Relaxed structures: Fm-3m PbS(100) on Fm-3m CsF(100)

5 cells of PbS(100) on 5 of CsF(100), with [03-1] along [01-3]; the film is strained by +0.1% and +0.1% in the plane and +0.2% along its normal. The learned potential PET-MAD placed the film on the substrate, for up to three pairs of terminations. DFT then relaxed up to 6 Å on each side of the interface, with the rest of the substrate held and the rest of the film rigid, and the same atoms of each slab alone.

The interface (35 Cs, 35 F, 40 Pb and 40 S atoms), relaxed in r2SCAN+rVV10:
150
Lattice="4.2077 8.4155 0 -8.4155 4.2077 0 0 0 56" pbc="T T F"
Cs -0.002 0.002 6.866
Cs -4.21 4.209 6.866
Cs -0.002 4.209 6.866
Cs -4.21 8.417 6.866
Cs -0.002 8.417 6.866
F -2.109 2.104 6.977
F -6.317 6.312 6.977
F -2.109 6.312 6.977
F 2.099 6.312 6.977
F -2.109 10.52 6.977
F -0.001 0.008 9.81
F -4.209 4.216 9.81
F -0.001 4.216 9.81
F -4.209 8.424 9.81
F -0.001 8.424 9.81
Cs -2.097 2.112 9.88
Cs -6.305 6.32 9.88
Cs -2.097 6.32 9.88
Cs 2.111 6.32 9.88
Cs -2.097 10.527 9.88
Cs 0 0 12.868
F -2.104 2.104 12.868
Cs -4.208 4.208 12.868
Cs 0 4.208 12.868
F -6.312 6.312 12.868
F -2.104 6.312 12.868
F 2.104 6.312 12.868
Cs -4.208 8.415 12.868
Cs 0 8.415 12.868
F -2.104 10.519 12.868
F 0 0 15.844
Cs -2.104 2.104 15.844
F -4.208 4.208 15.844
F 0 4.208 15.844
Cs -6.312 6.312 15.844
Cs -2.104 6.312 15.844
Cs 2.104 6.312 15.844
F -4.208 8.415 15.844
F 0 8.415 15.844
Cs -2.104 10.519 15.844
Cs 0 0 18.819
F -2.104 2.104 18.819
Cs -4.208 4.208 18.819
Cs 0 4.208 18.819
F -6.312 6.312 18.819
F -2.104 6.312 18.819
F 2.104 6.312 18.819
Cs -4.208 8.415 18.819
Cs 0 8.415 18.819
F -2.104 10.519 18.819
Cs -2.139 2.115 21.802
Cs -6.317 6.312 21.806
Cs -2.079 6.29 21.799
Cs 2.115 6.34 21.798
F -0.008 8.414 21.783
Cs -2.125 10.484 21.806
F -4.266 4.242 21.866
F 0.045 4.168 21.855
F -8.382 4.258 21.86
F -4.248 8.36 21.867
F -2.112 2.144 24.646
F -2.067 6.294 24.644
F 2.149 6.344 24.633
F -2.116 10.513 24.658
Cs 0.014 8.426 24.816
Cs -4.176 4.218 24.852
Cs -0.01 4.229 24.851
Cs -4.181 8.443 24.861
Cs -4.197 12.612 24.854
F -6.3 6.351 25.678
Pb -6.294 6.426 28.05
S -0.807 2.707 28.319
S -6.712 3.533 28.32
S 2.581 5.207 28.319
S -3.34 6.038 28.315
Pb -3.702 3.05 28.413
Pb -0.472 5.644 28.388
Pb 2.921 8.075 28.406
S 0.035 8.577 28.403
Pb -2.899 9.052 28.398
Pb 2.538 5.144 31.146
S -0.399 5.63 31.132
Pb -3.402 6.06 31.146
S 2.973 8.146 31.143
S -2.915 9.001 31.139
Pb -0.753 2.67 31.151
S -3.752 3.099 31.151
Pb -6.699 3.582 31.155
S -6.284 6.468 31.227
Pb 0.023 8.566 31.227
S -0.812 2.683 34.233
Pb -3.757 3.103 34.233
S -6.702 3.524 34.233
S 2.555 5.207 34.233
Pb -0.391 5.628 34.233
S -3.336 6.049 34.233
Pb -6.282 6.47 34.233
Pb 2.975 8.153 34.233
S 0.03 8.574 34.233
Pb -2.915 8.994 34.233
Pb -0.812 2.683 37.211
S -3.757 3.103 37.211
Pb -6.702 3.524 37.211
Pb 2.555 5.207 37.211
S -0.391 5.628 37.211
Pb -3.336 6.049 37.211
S -6.282 6.47 37.211
S 2.975 8.153 37.211
Pb 0.03 8.574 37.211
S -2.915 8.994 37.211
S -0.812 2.683 40.189
Pb -3.757 3.103 40.189
S -6.702 3.524 40.189
S 2.555 5.207 40.189
Pb -0.391 5.628 40.189
S -3.336 6.049 40.189
Pb -6.282 6.47 40.189
Pb 2.975 8.153 40.189
S 0.03 8.574 40.189
Pb -2.915 8.994 40.189
Pb -0.812 2.683 43.166
S -3.757 3.103 43.166
Pb -6.702 3.524 43.166
Pb 2.555 5.207 43.166
S -0.391 5.628 43.166
Pb -3.336 6.049 43.166
S -6.282 6.47 43.166
S 2.975 8.153 43.166
Pb 0.03 8.574 43.166
S -2.915 8.994 43.166
S -0.805 2.678 46.318
Pb -3.753 3.101 46.276
S -6.696 3.52 46.318
S 2.561 5.203 46.318
Pb -0.386 5.625 46.276
S -3.329 6.044 46.318
Pb -6.277 6.467 46.276
Pb 2.98 8.15 46.276
S 0.037 8.569 46.318
Pb -2.911 8.992 46.276
S -3.747 3.1 49.048
S -0.381 5.625 49.048
S -6.272 6.466 49.048
S 2.985 8.149 49.048
S -2.906 8.991 49.048
Pb -0.811 2.674 49.091
Pb -6.702 3.516 49.091
Pb 2.555 5.199 49.091
Pb -3.336 6.04 49.091
Pb 0.03 8.565 49.091

The strained slab of Fm-3m PbS(100) alone (40 Pb and 40 S atoms), relaxed in r2SCAN+rVV10:
80
Lattice="4.2077 8.4155 0 -8.4155 4.2077 0 0 0 34.56" pbc="T T F"
S -0.802 2.693 6.935
Pb -3.779 3.088 6.887
S -6.692 3.534 6.933
S 2.565 5.218 6.935
Pb -0.413 5.612 6.887
S -3.325 6.06 6.934
Pb -6.304 6.454 6.889
Pb 2.953 8.135 6.886
S 0.04 8.584 6.932
Pb -2.938 8.979 6.888
Pb -0.817 2.685 9.705
S -3.76 3.104 9.661
Pb -6.709 3.526 9.703
Pb 2.55 5.208 9.704
S -0.391 5.629 9.66
Pb -3.342 6.05 9.704
S -6.283 6.471 9.658
S 2.973 8.155 9.66
Pb 0.024 8.574 9.703
S -2.916 8.995 9.661
S -0.823 2.686 12.815
Pb -3.768 3.107 12.815
S -6.714 3.528 12.815
S 2.543 5.211 12.815
Pb -0.402 5.631 12.815
S -3.348 6.052 12.815
Pb -6.293 6.473 12.815
Pb 2.964 8.156 12.815
S 0.019 8.577 12.815
Pb -2.927 8.998 12.815
Pb -0.823 2.686 15.793
S -3.768 3.107 15.793
Pb -6.714 3.528 15.793
Pb 2.543 5.211 15.793
S -0.402 5.631 15.793
Pb -3.348 6.052 15.793
S -6.293 6.473 15.793
S 2.964 8.156 15.793
Pb 0.019 8.577 15.793
S -2.927 8.998 15.793
S -0.823 2.686 18.771
Pb -3.768 3.107 18.771
S -6.714 3.528 18.771
S 2.543 5.211 18.771
Pb -0.402 5.631 18.771
S -3.348 6.052 18.771
Pb -6.293 6.473 18.771
Pb 2.964 8.156 18.771
S 0.019 8.577 18.771
Pb -2.927 8.998 18.771
Pb -0.823 2.686 21.749
S -3.768 3.107 21.749
Pb -6.714 3.528 21.749
Pb 2.543 5.211 21.749
S -0.402 5.631 21.749
Pb -3.348 6.052 21.749
S -6.293 6.473 21.749
S 2.964 8.156 21.749
Pb 0.019 8.577 21.749
S -2.927 8.998 21.749
S -0.816 2.681 24.9
Pb -3.764 3.104 24.858
S -6.707 3.523 24.9
S 2.55 5.206 24.9
Pb -0.398 5.628 24.858
S -3.341 6.048 24.9
Pb -6.288 6.47 24.858
Pb 2.969 8.153 24.858
S 0.026 8.572 24.9
Pb -2.922 8.995 24.858
S -3.759 3.103 27.631
S -0.392 5.628 27.631
S -6.283 6.47 27.631
S 2.974 8.153 27.631
S -2.917 8.994 27.631
Pb -0.823 2.677 27.674
Pb -6.714 3.519 27.674
Pb 2.543 5.202 27.674
Pb -3.348 6.043 27.674
Pb 0.019 8.568 27.674
